Relaxed surfaces of ZnCdMgAs2 (I41/acd)

Miller indices refer to the conventional cell with roughly a = 12.2 Å, c = 24.8 Å. A slab's termination, or an adsorbate's site, needn't be the most stable one. Unless it was free, the lattice is the bulk crystal's, which may come from another functional.

A (112) slab (64 As, 32 Cd, 32 Mg and 32 Zn atoms), relaxed in r2SCAN:
160
Lattice="15.1286 0 0 0 17.2491 0 0 0 27.0219" pbc="T T F"
Mg 12.664 0.014 7.385
Mg 5.1 17.235 7.385
Mg 8.812 6.55 7.543
Mg 1.248 10.699 7.543
Zn 12.815 4.347 7.834
Mg 4.974 4.372 7.787
As 10.265 4.359 7.772
As 2.701 12.89 7.772
Zn 5.251 12.903 7.834
Mg 12.538 12.877 7.787
Zn 1.129 2.268 7.904
Cd 1.298 6.506 7.914
Cd 8.862 10.743 7.914
Zn 8.693 14.981 7.904
As 13.848 2.183 8.014
As 2.472 4.209 7.952
Zn 5.164 8.521 7.952
As 10.312 8.561 7.996
As 2.748 8.688 7.996
Zn 12.728 8.728 7.952
As 10.036 13.04 7.952
As 6.284 15.066 8.014
As 2.63 0.273 8.085
As 13.814 6.539 8.114
As 6.25 10.71 8.114
As 10.194 16.976 8.085
As 6.229 2.151 8.165
As 6.359 6.445 8.158
As 13.923 10.804 8.158
As 13.793 15.098 8.165
Cd 10.781 2.144 9.163
Cd 8.002 3.96 9.248
Cd 0.438 13.289 9.248
Cd 3.217 15.105 9.163
Cd 7.932 0.472 9.349
Mg 11.317 6.304 9.277
Mg 3.753 10.945 9.277
Cd 0.368 16.777 9.349
Zn 4.099 1.757 9.468
Zn 11.664 15.492 9.468
Cd 2.359 4.514 10.586
Zn 6.251 6.615 10.619
Cd 2.39 8.4 10.64
Cd 9.954 8.849 10.64
Zn 13.815 10.634 10.619
Cd 9.923 12.735 10.586
Mg 13.924 2.269 10.662
Mg 6.36 14.98 10.662
Cd 14.294 6.526 10.769
Cd 6.73 10.724 10.769
As 3.924 6.447 11.711
As 7.584 8.372 11.735
As 0.02 8.877 11.735
As 11.488 10.802 11.711
As 3.829 2.154 11.841
As 11.481 2.174 11.752
As 7.704 4.551 11.816
As 11.444 6.466 11.84
As 3.88 10.783 11.84
As 0.14 12.698 11.816
As 3.917 15.075 11.752
As 11.393 15.095 11.841
As 14.993 0.065 11.887
As 0.001 4.253 11.901
As 7.566 12.996 11.901
As 7.429 17.184 11.887
Zn 5.001 0.04 12.323
Cd 8.823 2.175 12.3
Cd 1.258 15.074 12.3
Zn 12.565 17.209 12.323
Mg 5.204 4.245 12.483
Mg 12.768 13.004 12.483
Mg 1.374 2.057 12.593
Mg 8.938 15.192 12.593
Zn 12.476 4.376 12.657
Mg 12.625 8.584 12.712
Mg 5.061 8.666 12.712
Zn 4.912 12.873 12.657
Zn 9.183 6.299 12.784
Zn 1.619 10.95 12.784
Zn 3.676 6.299 14.238
Zn 11.241 10.95 14.238
Mg 0.234 8.584 14.31
Mg 7.798 8.666 14.31
Mg 11.486 2.057 14.429
Zn 0.383 4.376 14.365
Zn 7.947 12.873 14.365
Mg 3.921 15.192 14.429
Mg 7.655 4.245 14.539
Mg 0.091 13.004 14.539
Zn 7.859 0.04 14.699
Cd 4.037 2.175 14.722
Cd 11.601 15.074 14.722
Zn 0.294 17.209 14.699
As 12.995 0.065 15.135
As 12.858 4.253 15.121
As 5.294 12.996 15.121
As 5.431 17.184 15.135
As 9.03 2.154 15.181
As 5.155 4.551 15.206
As 1.416 6.466 15.182
As 8.98 10.783 15.182
As 12.719 12.698 15.206
As 1.466 15.095 15.181
As 1.378 2.174 15.27
As 8.935 6.447 15.311
As 5.275 8.372 15.287
As 12.839 8.877 15.287
As 1.371 10.802 15.311
As 8.943 15.075 15.27
Cd 13.694 6.526 16.253
Cd 6.129 10.724 16.253
Mg 14.064 2.269 16.36
Cd 10.501 4.514 16.436
Zn 6.608 6.615 16.403
Cd 10.47 8.4 16.382
Cd 2.906 8.849 16.382
Zn 14.173 10.634 16.403
Cd 2.937 12.735 16.436
Mg 6.499 14.98 16.36
Zn 8.76 1.757 17.554
Zn 1.196 15.492 17.554
Cd 4.927 0.472 17.673
Mg 1.542 6.304 17.745
Mg 9.106 10.945 17.745
Cd 12.492 16.777 17.673
Cd 4.857 3.96 17.774
Cd 12.422 13.289 17.774
Cd 2.078 2.144 17.859
Cd 9.642 15.105 17.859
As 10.229 0.273 18.937
As 6.631 2.151 18.857
As 6.501 6.445 18.864
As 14.174 6.539 18.908
As 6.61 10.71 18.908
As 14.065 10.804 18.864
As 14.195 15.098 18.857
As 2.665 16.976 18.937
As 14.14 2.183 19.008
As 2.547 8.561 19.025
As 10.112 8.688 19.025
As 6.575 15.066 19.008
Zn 11.73 2.268 19.118
As 10.388 4.209 19.07
Cd 11.562 6.506 19.108
Zn 7.695 8.521 19.07
Zn 0.131 8.728 19.07
Cd 3.998 10.743 19.108
As 2.824 13.04 19.07
Zn 4.166 14.981 19.118
Zn 0.044 4.347 19.188
Mg 7.885 4.372 19.235
Mg 0.321 12.877 19.235
Zn 7.609 12.903 19.188
As 2.594 4.359 19.25
As 10.159 12.89 19.25
Mg 4.048 6.55 19.479
Mg 11.612 10.699 19.479
Mg 0.195 0.014 19.637
Mg 7.76 17.235 19.637

A (112) slab (64 As, 32 Cd, 32 Mg and 32 Zn atoms), relaxed in r2SCAN:
160
Lattice="15.1286 0 0 0 17.2491 0 0 0 27.2091" pbc="T T F"
Mg 11.273 6.59 7.566
Mg 3.709 10.659 7.566
Cd 14.985 0.072 7.76
Zn 3.857 2.144 7.842
Cd 15.083 4.217 7.831
Cd 7.519 13.032 7.831
Zn 11.421 15.105 7.842
Cd 7.421 17.177 7.76
As 8.752 2.266 7.945
Cd 11.435 2.368 7.876
Cd 3.87 14.881 7.876
As 1.187 14.983 7.945
Cd 6.232 6.454 8.005
Cd 13.796 10.795 8.005
As 4.893 0.004 8.056
As 12.457 17.246 8.056
As 1.438 2.131 8.287
As 1.25 6.513 8.329
As 8.828 6.52 8.272
As 1.264 10.729 8.272
As 8.814 10.736 8.329
As 9.002 15.118 8.287
As 5.168 4.089 8.377
As 12.607 4.564 8.355
As 5.043 12.685 8.355
As 12.732 13.16 8.377
As 4.811 8.54 8.491
As 12.375 8.709 8.491
Zn 2.405 8.537 9.077
Zn 9.969 8.712 9.077
Zn 9.429 4.332 9.249
Mg 2.733 4.588 9.15
Mg 13.988 6.838 9.21
Mg 6.423 10.411 9.21
Mg 10.298 12.661 9.15
Zn 1.865 12.917 9.249
Mg 9.939 0.241 9.286
Mg 2.375 17.008 9.286
Zn 6.84 2.655 9.449
Zn 14.404 14.594 9.449
Mg 12.808 0.082 10.737
Mg 5.244 17.167 10.737
Zn 1.117 2.333 10.881
Zn 12.917 4.352 10.913
Zn 5.352 12.897 10.913
Zn 8.681 14.916 10.881
Mg 8.703 6.694 10.966
Mg 1.139 10.555 10.966
Mg 5.069 4.424 11.093
Zn 5.1 8.483 11.103
Zn 12.665 8.766 11.103
Mg 12.633 12.825 11.093
Cd 1.291 6.411 11.201
Cd 8.855 10.838 11.201
As 10.228 4.373 11.557
As 2.663 12.876 11.557
As 13.926 2.214 11.712
As 6.362 15.035 11.712
As 2.733 0.218 11.764
As 6.371 2.121 11.79
As 2.567 4.091 11.789
As 2.709 8.636 11.781
As 10.274 8.614 11.781
As 10.131 13.158 11.789
As 13.935 15.128 11.79
As 10.298 17.031 11.764
As 6.322 6.487 11.93
As 13.791 6.517 11.855
As 6.227 10.732 11.855
As 13.887 10.762 11.93
Cd 11.035 2.149 12.742
Cd 3.471 15.1 12.742
Cd 7.892 4.132 12.835
Cd 0.328 13.117 12.835
Cd 7.958 0.276 12.868
Zn 4.024 2.025 12.871
Mg 11.329 6.377 12.874
Mg 3.765 10.872 12.874
Zn 11.589 15.224 12.871
Cd 0.394 16.973 12.868
Mg 14.011 2.247 14.335
Zn 6.188 6.6 14.338
Cd 2.253 8.348 14.341
Cd 9.818 8.901 14.341
Zn 13.752 10.65 14.338
Mg 6.447 15.002 14.335
Cd 2.32 4.493 14.374
Cd 9.884 12.756 14.374
Cd 14.306 6.476 14.467
Cd 6.741 10.774 14.467
As 3.89 2.137 15.279
As 11.454 15.112 15.279
As 15.067 0.011 15.428
As 11.549 2.108 15.354
As 7.645 4.533 15.42
As 3.841 6.503 15.419
As 7.479 8.406 15.446
As 15.043 8.843 15.446
As 11.405 10.746 15.419
As 0.081 12.716 15.42
As 3.985 15.142 15.354
As 7.502 17.238 15.428
As 11.414 6.41 15.497
As 3.85 10.839 15.497
As 15.113 4.251 15.652
As 7.549 12.998 15.652
Cd 8.921 2.213 16.008
Cd 1.357 15.036 16.008
Zn 5.112 0.142 16.106
Mg 5.143 4.2 16.117
Mg 12.707 13.049 16.117
Zn 12.676 17.108 16.106
Mg 1.509 1.93 16.243
Mg 9.073 15.319 16.243
Zn 12.424 4.273 16.296
Zn 9.095 6.291 16.328
Zn 1.531 10.958 16.328
Zn 4.859 12.976 16.296
Mg 12.532 8.543 16.472
Mg 4.968 8.706 16.472
Zn 3.372 5.969 17.76
Zn 10.936 11.28 17.76
Mg 0.273 8.384 17.923
Mg 7.837 8.865 17.923
Mg 11.353 1.786 17.999
Zn 0.783 4.292 17.96
Zn 8.347 12.957 17.96
Mg 3.788 15.463 17.999
Zn 7.807 0.087 18.132
Mg 7.479 4.037 18.059
Mg 15.043 13.213 18.059
Zn 0.242 17.162 18.132
As 5.401 0.085 18.718
As 12.965 17.165 18.718
As 5.044 4.535 18.832
As 12.608 12.714 18.832
As 1.384 2.104 18.937
As 8.962 2.111 18.881
As 12.734 4.061 18.854
As 8.774 6.494 18.922
As 1.21 10.755 18.922
As 5.169 13.188 18.854
As 1.398 15.138 18.881
As 8.948 15.145 18.937
Cd 3.98 2.171 19.204
As 5.319 8.621 19.153
As 12.884 8.628 19.153
Cd 11.544 15.078 19.204
Cd 13.906 6.257 19.333
As 1.46 6.358 19.264
As 9.024 10.891 19.264
Cd 6.342 10.993 19.333
Cd 10.257 4.408 19.378
Zn 6.355 6.48 19.367
Cd 10.355 8.553 19.449
Cd 2.791 8.696 19.449
Zn 13.92 10.769 19.367
Cd 2.693 12.841 19.378
Mg 14.067 2.035 19.643
Mg 6.503 15.214 19.643

A (001) slab (32 As, 16 Cd, 16 Mg and 16 Zn atoms), relaxed in r2SCAN with the first 28 atoms held:
80
Lattice="12.197 0 0 0 12.197 0 0 0 26.8094" pbc="T T F"
As 9.148 0.002 11.893
As 0 3.049 11.882
As 6.098 3.049 11.905
As 3.049 6.096 11.893
As 9.148 6.101 11.893
As 0 9.148 11.905
As 6.098 9.148 11.882
As 3.049 12.195 11.893
Zn 7.776 1.607 13.163
Zn 4.421 4.491 13.163
Zn 10.519 7.706 13.163
Zn 1.677 10.59 13.163
Mg 4.622 1.379 13.405
Mg 7.575 4.72 13.405
Mg 1.476 7.477 13.405
Mg 10.721 10.818 13.405
Cd 1.389 1.712 13.77
Cd 10.808 4.386 13.77
Cd 4.71 7.811 13.77
Cd 7.487 10.485 13.77
As 8.926 2.904 14.922
As 3.271 3.194 14.922
As 9.369 9.003 14.922
As 2.828 9.293 14.922
As 6.243 0.221 15.079
As 5.954 5.877 15.079
As 12.052 6.32 15.079
As 0.145 11.975 15.079
Mg 12.195 3.054 8.145
Mg 6.1 9.152 8.145
As 11.984 0.351 8.592
As 0.211 5.751 8.596
As 6.311 6.45 8.592
As 5.887 11.85 8.596
Cd 7.928 1.16 8.709
As 2.667 3.002 8.718
As 9.529 3.101 8.724
Cd 4.275 4.937 8.699
Cd 10.367 7.259 8.709
As 3.431 9.101 8.718
As 8.766 9.199 8.724
Cd 1.824 11.036 8.699
Cd 4.617 1.591 9.985
Cd 7.584 4.523 9.987
Cd 1.481 7.689 9.985
Cd 10.711 10.621 9.987
Mg 1.412 1.354 10.447
Mg 4.687 7.453 10.447
Mg 10.785 4.747 10.45
Mg 7.51 10.845 10.45
Zn 10.529 1.644 10.569
Zn 1.661 4.454 10.562
Zn 7.767 7.743 10.569
Zn 4.437 10.552 10.562
Cd 10.664 1.56 16.334
Cd 7.632 7.659 16.334
Cd 1.517 4.653 16.541
Cd 4.581 10.751 16.541
Zn 1.663 1.626 16.599
Mg 7.763 4.456 16.631
Zn 4.435 7.725 16.599
Mg 10.532 10.555 16.631
Zn 4.593 4.541 16.733
Zn 1.506 10.64 16.733
Mg 4.574 1.662 16.796
Mg 1.524 7.76 16.796
Zn 7.561 1.483 16.932
Zn 10.734 7.582 16.932
Zn 10.554 4.396 17.816
Zn 7.741 10.494 17.816
As 2.824 0.087 18.1
As 3.275 6.185 18.1
As 9.237 0.082 18.235
As 0.088 2.815 18.161
As 6.112 3.227 18.248
As 9.058 6.18 18.235
As 6.011 8.913 18.161
As 12.183 9.326 18.248
Mg 6.08 6.066 18.626
Mg 0.018 12.165 18.626

A (110) slab (64 As, 32 Cd, 32 Mg and 32 Zn atoms), relaxed in r2SCAN:
160
Lattice="15.1286 0 0 -5.2951 14.1716 0 0 0 32.1471" pbc="T T F"
As 4.82 1.773 7.018
As -2.551 12.399 7.018
As 7.526 5.567 7.183
As 9.872 8.604 7.183
Mg 2.458 0.694 7.667
Cd 7.016 3.01 7.743
Cd 10.381 11.162 7.743
Mg -0.189 13.477 7.667
Zn 9.707 6.147 7.98
Zn 7.691 8.025 7.98
Cd 4.28 2.585 9.448
Cd -2.011 11.587 9.448
As 8.748 1.712 9.48
As 11.333 5.201 9.484
Cd 6.383 5.556 9.545
Cd 11.015 8.616 9.545
As 6.065 8.971 9.484
As 8.649 12.459 9.48
As 1.206 1.797 9.601
As 1.063 12.374 9.601
As 3.668 5.299 9.667
Mg -1.539 6.342 9.659
Mg 3.808 7.83 9.659
As -1.399 8.873 9.667
Zn 10.795 2.918 9.821
Zn 6.603 11.253 9.821
Zn 14.29 0.662 9.982
Zn 3.108 13.51 9.982
Mg 1.371 4.246 10.112
Mg 0.899 9.925 10.112
As 12.553 1.706 11.398
As 4.845 12.465 11.398
Cd 7.273 2.767 11.462
Cd 10.125 11.404 11.462
Mg 9.99 6.083 11.601
Mg 7.407 8.089 11.601
Zn 2.23 0.904 11.653
As -0.066 5.647 11.719
As 2.336 8.525 11.719
Zn 0.039 13.268 11.653
Mg 10.063 0.978 11.813
As 4.922 1.54 11.831
As -2.653 12.632 11.831
Mg 7.335 13.194 11.813
Zn 3.033 6.121 11.9
Zn -0.764 8.051 11.9
As 7.481 5.393 11.991
As 9.916 8.778 11.991
Cd 12.86 4.249 12.064
Cd 4.537 9.923 12.064
Zn 5.995 6.306 13.74
Zn 11.402 7.866 13.74
Cd 13.727 1.249 13.849
Mg 3.756 2.738 13.802
Mg -1.487 11.433 13.802
Cd 3.67 12.923 13.849
As 8.782 1.744 13.921
As 1.246 1.778 13.882
Cd 0.859 4.446 13.943
As 11.211 5.32 13.882
As 6.187 8.851 13.882
Cd 1.41 9.725 13.943
As 1.023 12.393 13.882
As 8.616 12.428 13.921
Mg 6.338 0.913 14.038
Zn 8.916 4.226 14.012
Zn 8.482 9.946 14.012
Mg -4.069 13.259 14.038
As 3.745 5.311 14.053
As -1.476 8.86 14.053
Cd 12.782 4.203 15.782
As 7.578 5.285 15.822
As 9.82 8.886 15.822
Cd 4.616 9.968 15.782
Zn 9.917 1.193 16.031
Zn 7.481 12.979 16.031
Zn 2.352 1.193 16.116
As 4.8 1.588 16.052
As 12.364 1.588 16.095
Mg 2.514 6.307 16.069
Mg 10.078 6.307 16.079
Mg -0.245 7.865 16.069
Mg 7.319 7.865 16.079
As -2.531 12.584 16.052
As 5.034 12.584 16.095
Zn -0.083 12.979 16.116
As 0.014 5.285 16.325
As 2.255 8.886 16.325
Cd 5.218 4.203 16.365
Cd -2.949 9.968 16.365
Mg 13.902 0.913 18.109
Zn 1.352 4.226 18.135
As 11.31 5.311 18.094
As 6.088 8.86 18.094
Zn 0.917 9.946 18.135
Mg 3.496 13.259 18.109
As 1.217 1.744 18.226
Cd 8.423 4.446 18.204
Cd 8.975 9.725 18.204
As 1.052 12.428 18.226
Cd 6.163 1.249 18.298
As 8.81 1.778 18.265
Mg 11.321 2.738 18.345
As 3.647 5.32 18.266
As -1.378 8.851 18.266
Mg 6.077 11.433 18.345
As 8.588 12.393 18.265
Cd -3.894 12.923 18.298
Zn -1.569 6.306 18.407
Zn 3.838 7.866 18.407
Cd 5.296 4.249 20.083
Cd -3.027 9.923 20.083
As -0.083 5.393 20.156
Zn 10.598 6.121 20.248
Zn 6.8 8.051 20.248
As 2.352 8.778 20.156
Mg 2.499 0.978 20.334
As 12.486 1.54 20.316
As 4.911 12.632 20.316
Mg -0.23 13.194 20.334
As 7.498 5.647 20.428
As 9.9 8.525 20.428
Zn 9.794 0.904 20.494
Mg 2.426 6.083 20.546
Mg -0.157 8.089 20.546
Zn 7.603 13.268 20.494
As 4.989 1.706 20.749
Cd -0.291 2.767 20.685
Cd 2.56 11.404 20.685
As -2.72 12.465 20.749
Mg 8.935 4.246 22.036
Mg 8.463 9.925 22.036
Zn 6.725 0.662 22.165
Zn -4.456 13.51 22.165
Zn 3.23 2.918 22.326
Zn -0.961 11.253 22.326
As 8.77 1.797 22.546
As 11.233 5.299 22.48
Mg 6.025 6.342 22.488
Mg 11.373 7.83 22.488
As 6.165 8.873 22.48
As 8.627 12.374 22.546
Cd -1.181 5.556 22.602
Cd 3.45 8.616 22.602
As 1.184 1.712 22.667
Cd 11.845 2.585 22.699
As 3.769 5.201 22.664
As -1.5 8.971 22.664
Cd 5.553 11.587 22.699
As 1.085 12.459 22.667
Zn 2.142 6.147 24.167
Zn 0.127 8.025 24.167
Cd -0.548 3.01 24.404
Cd 2.817 11.162 24.404
Mg 10.023 0.694 24.48
Mg 7.375 13.477 24.48
As -0.038 5.567 24.964
As 2.307 8.604 24.964
As 12.384 1.773 25.129
As 5.014 12.399 25.129

A (103) slab (64 As, 32 Cd, 32 Mg and 32 Zn atoms), relaxed in r2SCAN with the first 88 atoms held:
160
Lattice="12.197 0 0 -6.0985 22.1182 0 0 0 29.9215" pbc="T T F"
Zn 1.372 5.912 11.386
Zn -4.491 16.913 11.426
As 0 7.953 11.535
As 6.098 7.957 11.532
As -3.049 19.008 11.524
As 3.049 19.021 11.543
Zn 4.491 21.115 11.641
Zn 4.727 9.998 11.681
Mg 1.573 9.945 12.009
Mg 1.379 21.085 11.954
Cd -1.66 10.426 12.124
As 3.194 1.304 12.201
As 0.221 12.299 12.244
Cd -4.386 21.218 12.306
Cd 10.537 3.272 12.446
As 5.877 12.06 12.407
As 9.293 0.937 12.45
Cd -1.712 14.063 12.628
Mg 1.573 3.201 12.936
Mg 4.72 14.341 12.881
Zn 4.727 3.526 13.007
Zn 1.607 14.644 12.968
As 3.049 5.426 13.238
As 0.002 16.492 13.247
As 6.101 16.492 13.247
As 9.148 5.439 13.257
Zn -1.372 7.339 13.487
Zn 1.607 18.34 13.527
Mg 7.671 7.664 13.559
Mg 4.72 18.642 13.614
Cd -1.712 18.92 13.867
Cd 4.438 7.594 14.049
As 3.194 9.928 14.044
As 5.877 20.924 14.087
Cd 7.811 11.766 14.188
As 0.221 20.684 14.25
As 9.293 9.562 14.293
Cd 4.438 0.439 14.37
Mg 7.671 0.921 14.485
Mg 1.379 11.899 14.54
Zn 10.825 0.868 14.813
Zn 4.491 11.868 14.853
As 0 2.909 14.962
As 6.098 2.912 14.959
As -3.049 13.976 14.97
As 3.049 13.963 14.951
Zn 7.47 4.953 15.108
Zn 7.706 16.071 15.068
Mg 10.624 4.9 15.436
Mg -1.379 16.04 15.381
Cd 1.66 5.382 15.551
As 2.904 18.377 15.628
As -0.221 7.255 15.671
Cd 4.386 16.173 15.733
As 6.32 7.015 15.834
As -3.194 18.011 15.877
Cd -4.438 20.346 15.873
Cd 1.712 9.019 16.055
Mg 7.477 9.297 16.308
Zn -1.607 9.599 16.395
Mg 4.526 20.275 16.363
Zn 1.372 20.6 16.434
As 3.049 0.395 16.684
As 9.148 0.382 16.665
As -0.002 11.447 16.674
As 6.096 11.447 16.674
Zn 1.372 2.295 16.914
Mg 4.526 2.62 16.986
Zn -1.607 13.296 16.954
Mg 7.477 13.598 17.041
Cd 1.712 13.876 17.294
Cd 7.759 2.549 17.476
As 9.003 4.884 17.471
As 6.32 15.879 17.514
Cd 4.386 6.721 17.616
As 2.904 4.517 17.72
As -0.221 15.64 17.677
Cd 1.66 17.513 17.797
Mg -1.573 17.995 17.912
Mg -1.379 6.854 17.967
Zn -4.727 17.941 18.24
Zn 7.706 6.824 18.28
As 3.049 8.932 18.397
As 9.148 8.919 18.378
As 0 19.986 18.386
As 6.098 19.982 18.389
Zn 4.491 11.026 18.496
Zn -1.372 22.027 18.535
As 3.074 20.213 6.994
Mg 7.668 -0.002 7.867
As 0.132 13.145 7.948
Cd 4.845 18.689 7.927
As 9.269 1.993 7.98
Zn 4.314 21.975 8.35
As 8.844 6.423 8.554
Mg -1.634 15.03 8.559
As -0.348 17.414 8.728
As 6.508 16.992 8.831
Zn -1.492 11.788 8.901
Cd 1.852 18.994 9.04
Cd 10.269 4.195 9.056
Cd 1.098 15.276 9.429
Mg -1.619 7.985 9.633
Mg -4.819 19.247 9.625
As -0.063 21.515 9.735
As 3.032 10.335 9.778
As 9.088 10.384 9.846
As 6.17 21.469 9.845
Zn 7.788 8.21 9.853
Zn -1.231 19.436 9.93
Zn 1.279 12.088 9.957
Mg 1.215 1.548 10.326
Cd 8.076 2.042 10.336
Mg 4.17 12.5 10.375
Zn 5.01 1.326 10.638
As 0.257 3.895 10.574
As -3.222 14.946 10.587
As 5.827 3.621 10.734
Cd 4.606 16.919 10.673
Cd 7.934 5.352 10.838
Cd 7.929 12.564 10.852
As 3.087 14.769 10.901
Mg -1.4 16.85 11.124
Mg 4.701 5.853 11.196
Mg -4.701 22.087 18.725
Mg 1.4 11.09 18.797
As -3.087 13.17 19.021
Cd 10.362 0.469 19.083
Cd 4.268 15.375 19.07
As 0.271 2.2 19.187
Cd 7.591 11.02 19.249
As 5.842 1.926 19.347
Zn 1.088 4.495 19.283
As 3.222 12.993 19.334
Mg -4.17 15.44 19.547
Cd 10.219 3.779 19.585
Mg 4.884 4.273 19.595
Zn 1.231 8.503 19.992
Zn -1.279 15.851 19.964
As 6.027 6.47 20.076
As -3.032 17.605 20.143
As 3.109 17.556 20.075
Zn 4.409 19.729 20.069
As 0.063 6.424 20.186
Mg 4.819 8.692 20.297
Mg 1.619 19.954 20.288
Cd -1.098 12.663 20.493
Cd 8.026 1.626 20.865
Cd -1.852 8.945 20.882
Zn 1.492 16.152 21.021
As 5.689 10.948 21.091
As 0.348 10.525 21.193
Mg 1.634 12.909 21.362
As 3.353 21.516 21.368
Zn 7.883 5.965 21.571
As 9.026 3.827 21.941
Cd 7.352 9.25 21.995
As -0.132 14.794 21.973
Mg -1.57 5.823 22.055
As 9.123 7.726 22.928
